Relaxed surfaces of ZrHf2Ni9 (P-3m1)

Miller indices refer to the conventional cell with roughly a = 5.2 Å, c = 6.4 Å. A slab's termination, or an adsorbate's site, needn't be the most stable one. Unless it was free, the lattice is the bulk crystal's, which may come from another functional.

A (0001) slab (4 Hf, 18 Ni and 2 Zr atoms), relaxed in PBEsol with the first 8 atoms held:
24
Lattice="5.2135 0 0 -2.6068 4.515 0 0 0 25.6417" pbc="T T F"
Ni 0 1.507 11.751
Hf 2.607 1.505 11.759
Ni -1.302 3.762 11.751
Ni 1.302 3.762 11.751
Zr 0 0 13.882
Ni 2.607 0 13.882
Ni -1.303 2.258 13.882
Ni 1.303 2.258 13.882
Zr 0 0 7.467
Ni 2.607 0.016 7.586
Ni 1.317 2.25 7.586
Ni 3.897 2.25 7.586
Ni 1.285 0.742 9.642
Ni 3.929 0.742 9.642
Hf 0 3.01 9.592
Ni 2.607 3.032 9.642
Ni 1.323 0.764 16
Ni 3.89 0.764 16
Hf 0 3.01 16.05
Ni 2.607 2.987 16
Ni 0 1.491 18.058
Hf 2.607 1.505 18.137
Ni -1.316 3.77 18.058
Ni 1.316 3.77 18.058

A (0001) slab (4 Hf, 18 Ni and 2 Zr atoms), relaxed in PBEsol:
24
Lattice="5.2135 0 0 -2.6068 4.515 0 0 0 25.6453" pbc="T T F"
Hf 2.607 1.505 7.515
Ni 0 1.526 7.58
Ni -1.285 3.752 7.58
Ni 1.285 3.752 7.58
Zr 0 0 9.583
Ni 2.607 0.023 9.653
Ni 1.323 2.246 9.653
Ni 3.891 2.246 9.653
Ni 1.302 0.752 11.771
Ni 3.912 0.752 11.771
Hf 0 3.01 11.759
Ni 2.607 3.012 11.771
Ni 0 1.503 13.874
Hf 2.607 1.505 13.886
Ni -1.305 3.763 13.874
Ni 1.305 3.763 13.874
Ni -1.284 2.269 15.993
Ni 1.284 2.269 15.993
Ni 0 4.492 15.993
Zr 0 0 16.063
Ni 1.322 0.763 18.065
Ni 3.892 0.763 18.065
Hf 0 3.01 18.13
Ni 2.607 2.989 18.065

A (01-11) slab (6 Hf, 27 Ni and 3 Zr atoms), relaxed in PBEsol with the first 12 atoms held:
36
Lattice="5.2135 0 0 -2.6068 7.818 0 0 0 24.2204" pbc="T T F"
Ni 1.302 1.303 11.192
Ni 3.912 1.303 11.192
Ni -1.303 3.911 11.189
Ni 1.303 3.911 11.189
Ni -1.305 6.52 11.186
Ni 1.305 6.52 11.186
Hf 0 0 13.034
Ni 2.607 0.007 13.031
Ni 0 2.605 13.033
Hf 2.607 2.613 13.03
Zr 0 5.215 13.032
Ni 2.607 5.215 13.032
Ni 1.296 1.297 7.569
Ni 3.917 1.297 7.569
Ni -1.296 3.92 7.571
Ni 1.296 3.92 7.571
Ni -1.303 6.517 7.581
Ni 1.303 6.517 7.581
Hf 0 0.005 9.306
Ni 0 2.608 9.316
Zr 2.607 2.607 9.281
Hf 0 5.213 9.309
Ni 2.607 5.22 9.315
Ni 0 7.814 9.315
Ni 1.303 1.306 14.883
Ni 3.911 1.306 14.883
Ni 1.306 3.909 14.885
Ni 3.908 3.909 14.885
Ni -1.306 6.522 14.889
Ni 1.306 6.522 14.889
Ni 2.607 0.005 16.48
Ni 0 2.608 16.481
Ni 2.607 5.215 16.482
Zr 0 0.006 16.838
Hf 2.607 2.61 16.784
Hf 0 5.212 16.78

A (10-10) slab (12 Hf, 54 Ni and 6 Zr atoms), relaxed in PBEsol:
72
Lattice="5.2135 0 0 0 12.7649 0 0 0 28.5451" pbc="T T F"
Zr 0 0.023 7.594
Ni 2.607 12.505 7.831
Ni 1.263 10.596 8.34
Ni 3.95 10.596 8.34
Ni 1.281 4.247 8.43
Ni 3.932 4.247 8.43
Hf 2.607 2.133 8.877
Ni 0 2.108 9.034
Hf 2.607 8.468 9
Ni 0 8.5 9.092
Ni 1.279 6.394 9.74
Ni 3.934 6.394 9.74
Ni 1.268 0.054 9.809
Ni 3.946 0.054 9.809
Ni 2.607 4.224 10.524
Hf 0 4.256 10.549
Hf 0 10.627 10.499
Ni 2.607 10.621 10.513
Ni 1.331 2.123 11.259
Ni 3.883 2.123 11.259
Ni 1.322 8.516 11.265
Ni 3.891 8.516 11.265
Zr 2.607 6.374 11.926
Ni 0 6.392 12.041
Ni 0 12.755 12.046
Zr 2.607 12.761 12.052
Ni 1.315 4.254 12.79
Ni 3.898 4.254 12.79
Ni 1.302 10.631 12.782
Ni 3.912 10.631 12.782
Hf 0 2.129 13.494
Ni 2.607 2.13 13.537
Hf 0 8.505 13.519
Ni 2.607 8.506 13.522
Ni 1.292 -0.001 14.291
Ni 3.922 -0.001 14.291
Ni 1.315 6.383 14.254
Ni 3.898 6.383 14.254
Ni 0 4.253 15.008
Ni 0 10.641 15.023
Hf 2.607 10.642 15.026
Hf 2.607 4.253 15.051
Ni 1.292 2.129 15.755
Ni 3.922 2.129 15.755
Ni 1.305 8.516 15.763
Ni 3.908 8.516 15.763
Zr 0 6.386 16.493
Ni 2.607 6.392 16.499
Ni 2.607 12.755 16.504
Zr 0 0.009 16.619
Ni 1.276 4.259 17.286
Ni 3.937 4.259 17.286
Ni 1.284 10.631 17.28
Ni 3.929 10.631 17.28
Hf 2.607 2.126 17.996
Ni 0 2.158 18.022
Ni 0 8.527 18.032
Hf 2.607 8.521 18.046
Ni 1.339 6.328 18.736
Ni 3.874 6.328 18.736
Ni 1.327 12.753 18.805
Ni 3.886 12.753 18.805
Ni 2.607 4.274 19.511
Ni 2.607 10.648 19.453
Hf 0 10.679 19.545
Hf 0 4.25 19.668
Ni 1.325 2.135 20.115
Ni 3.888 2.135 20.115
Ni 1.344 8.551 20.205
Ni 3.87 8.551 20.205
Ni 0 6.642 20.714
Zr 2.607 6.359 20.951
